Relaxed point defects in YMgCu10 (R3m)

Each is one defect in a periodic cell, named by the atoms that it adds and removes. Nearby atoms may have rearranged, and its site needn't be the most stable one. Unless it was free, the lattice is the bulk crystal's, which may come from another functional.

One interstitial H atom (Cu30HMg3Y3), relaxed in r2SCAN with the lattice free:
37
Lattice="7.2609 4.2183 -0.009 -14.5218 0 0 -14.5218 -11.2656 8.0665" pbc="T T T"
Cu -15.736 -2.133 1.598
Cu -13.317 -2.114 1.572
Cu -6.054 -2.114 1.572
Cu -3.634 -2.133 1.598
Cu -12.127 -0.015 1.581
Cu -7.243 -0.015 1.581
Cu -2.424 -0.021 1.645
Cu -10.914 -2.092 1.661
Cu -8.456 -2.092 1.661
Cu -16.946 -4.24 3.089
Cu -12.101 -4.205 3.077
Cu -7.27 -4.205 3.077
Cu -14.501 -2.828 3.527
Cu -4.869 -2.828 3.527
Cu -9.685 -2.825 3.565
Mg -2.424 -1.426 3.99
Mg -19.383 -5.641 4.053
Mg -14.509 -5.641 4.053
Cu -15.746 -3.562 5.448
Cu -3.624 -3.562 5.448
Cu -16.946 -5.639 5.515
Cu -12.103 -5.626 5.492
Cu -7.267 -5.626 5.492
Cu -10.905 -3.557 5.513
Cu -8.465 -3.557 5.513
Cu -13.298 -3.535 5.499
Cu -6.072 -3.535 5.499
Cu -9.685 -5.581 6.686
Cu -19.362 -5.633 6.847
Cu -14.53 -5.633 6.847
Cu -24.207 -8.513 7.532
Cu -19.378 -8.455 7.549
Cu -14.514 -8.455 7.549
H -16.946 -11.019 7.952
Y -12.073 -7.034 8.029
Y -7.297 -7.034 8.029
Y -16.946 -7.062 8.055
